Relaxed surfaces of Sc2YAsTe3 (P21/m)

Miller indices refer to the conventional cell with roughly a = 8.3 Å, b = 4.1 Å, c = 11.6 Å, beta = 89.6°. A slab's termination, or an adsorbate's site, needn't be the most stable one. Unless it was free, the lattice is the bulk crystal's, which may come from another functional.

A (001) slab (2 As, 4 Sc, 6 Te and 2 Y atoms), relaxed in RPBE:
14
Lattice="4.1688 0 0 0 8.3803 0 0 0 24.1255" pbc="T T F"
Te 3.127 3.198 7.68
Te 3.127 7.219 7.722
Y 1.042 1.01 7.878
Sc 3.127 2.991 10.534
Te 1.042 5.238 10.642
Sc 3.127 7.451 10.602
As 1.042 1.033 10.734
As 3.127 7.348 13.392
Sc 1.042 0.93 13.523
Te 3.127 3.143 13.483
Sc 1.042 5.389 13.592
Y 3.127 7.37 16.247
Te 1.042 1.161 16.403
Te 1.042 5.182 16.445

A (001) slab with H added as an adsorbate (4 As, 1 H, 8 Sc, 12 Te and 4 Y atoms), relaxed in RPBE with the first 14 atoms held:
29
Lattice="8.3376 0 0 0 8.3803 0 0 0 24.1255" pbc="T T F"
Te 3.127 3.198 6.43
Te 7.295 3.198 6.43
Te 3.127 7.219 6.472
Te 7.295 7.219 6.472
Y 1.042 1.01 6.628
Y 5.211 1.01 6.628
Sc 3.127 2.991 9.284
Sc 7.295 2.991 9.284
Te 1.042 5.238 9.392
Te 5.211 5.238 9.392
Sc 3.127 7.451 9.352
Sc 7.295 7.451 9.352
As 1.042 1.033 9.484
As 5.211 1.033 9.484
Sc 1.049 0.935 12.175
Sc 5.199 0.92 12.243
As 3.12 7.349 12.162
As 7.304 7.364 12.151
Te 3.12 3.14 12.264
Te 7.302 3.13 12.266
Sc 1.041 5.402 12.325
Sc 5.216 5.374 12.316
Y 3.167 7.274 14.986
Y 7.268 7.334 14.952
Te 5.17 1.141 15.222
Te 1.019 5.228 15.246
Te 5.239 5.157 15.219
Te 1.191 1.314 15.273
H 7.819 1.163 15.621

A (001) slab with H added as an adsorbate (4 As, 1 H, 8 Sc, 12 Te and 4 Y atoms), relaxed in RPBE with the first 14 atoms held:
29
Lattice="8.3376 0 0 0 8.3803 0 0 0 24.1255" pbc="T T F"
Te 3.127 3.198 6.43
Te 7.295 3.198 6.43
Te 3.127 7.219 6.472
Te 7.295 7.219 6.472
Y 1.042 1.01 6.628
Y 5.211 1.01 6.628
Sc 3.127 2.991 9.284
Sc 7.295 2.991 9.284
Te 1.042 5.238 9.392
Te 5.211 5.238 9.392
Sc 3.127 7.451 9.352
Sc 7.295 7.451 9.352
As 1.042 1.033 9.484
As 5.211 1.033 9.484
As 7.295 7.349 12.147
Sc 1.036 0.927 12.208
Sc 5.218 0.927 12.208
As 3.127 7.361 12.168
Te 3.127 3.129 12.27
Te 7.295 3.138 12.261
Sc 1.052 5.386 12.322
Sc 5.201 5.386 12.322
Y 7.295 7.266 14.953
Y 3.127 7.35 14.988
Te 0.991 1.212 15.237
Te 5.262 1.212 15.237
Te 1.075 5.19 15.228
Te 5.179 5.19 15.228
H 7.295 1.147 15.391

A (001) slab with OH added as an adsorbate (4 As, 1 H, 1 O, 8 Sc, 12 Te and 4 Y atoms), relaxed in RPBE with the first 14 atoms held:
30
Lattice="8.3376 0 0 0 8.3803 0 0 0 24.1255" pbc="T T F"
Te 3.127 3.198 6.43
Te 7.295 3.198 6.43
Te 3.127 7.219 6.472
Te 7.295 7.219 6.472
Y 1.042 1.01 6.628
Y 5.211 1.01 6.628
Sc 3.127 2.991 9.284
Sc 7.295 2.991 9.284
Te 1.042 5.238 9.392
Te 5.211 5.238 9.392
Sc 3.127 7.451 9.352
Sc 7.295 7.451 9.352
As 1.042 1.033 9.484
As 5.211 1.033 9.484
As 7.295 7.355 12.146
Te 3.127 3.15 12.231
Te 7.295 3.151 12.195
As 3.127 7.364 12.177
Sc 1.071 0.91 12.28
Sc 5.182 0.91 12.28
Sc 1.087 5.442 12.344
Sc 5.166 5.442 12.344
Y 7.295 7.369 15.017
Te 1.004 1.199 15.129
Te 5.25 1.199 15.129
Te 0.993 5.139 15.174
Te 5.26 5.139 15.174
Y 3.127 7.363 15.605
O 3.127 7.383 17.602
H 3.127 7.426 18.565

A (001) slab with OH added as an adsorbate (4 As, 1 H, 1 O, 8 Sc, 12 Te and 4 Y atoms), relaxed in RPBE with the first 14 atoms held:
30
Lattice="8.3376 0 0 0 8.3803 0 0 0 24.1255" pbc="T T F"
Te 3.127 3.198 6.43
Te 7.295 3.198 6.43
Te 3.127 7.219 6.472
Te 7.295 7.219 6.472
Y 1.042 1.01 6.628
Y 5.211 1.01 6.628
Sc 3.127 2.991 9.284
Sc 7.295 2.991 9.284
Te 1.042 5.238 9.392
Te 5.211 5.238 9.392
Sc 3.127 7.451 9.352
Sc 7.295 7.451 9.352
As 1.042 1.033 9.484
As 5.211 1.033 9.484
Sc 1.042 0.889 12.217
Te 3.176 3.153 12.192
Te 7.246 3.154 12.192
As 3.129 7.363 12.224
As 7.294 7.363 12.224
Sc 5.212 0.907 12.339
Sc 1.042 5.474 12.285
Sc 5.211 5.449 12.406
Te 1.041 1.439 14.924
Te 1.046 4.88 14.964
Te 5.213 1.031 15.247
Te 5.212 5.346 15.303
Y 2.856 7.381 15.328
Y 7.569 7.38 15.327
O 1.044 7.384 16.832
H 1.043 6.583 17.388

A (001) slab (4 As, 8 Sc, 12 Te and 4 Y atoms), relaxed in RPBE with the first 14 atoms held:
28
Lattice="8.3376 0 0 0 8.3803 0 0 0 24.1255" pbc="T T F"
Te 3.127 3.198 6.43
Te 7.295 3.198 6.43
Te 3.127 7.219 6.472
Te 7.295 7.219 6.472
Y 1.042 1.01 6.628
Y 5.211 1.01 6.628
Sc 3.127 2.991 9.284
Sc 7.295 2.991 9.284
Te 1.042 5.238 9.392
Te 5.211 5.238 9.392
Sc 3.127 7.451 9.352
Sc 7.295 7.451 9.352
As 1.042 1.033 9.484
As 5.211 1.033 9.484
As 3.127 7.346 12.143
As 7.295 7.346 12.139
Te 3.127 3.141 12.232
Te 7.295 3.143 12.23
Sc 1.043 0.928 12.268
Sc 5.21 0.928 12.268
Sc 1.043 5.389 12.337
Sc 5.21 5.389 12.337
Y 3.127 7.365 14.999
Y 7.295 7.368 14.994
Te 1.041 1.159 15.145
Te 5.212 1.159 15.145
Te 1.039 5.179 15.19
Te 5.214 5.179 15.19
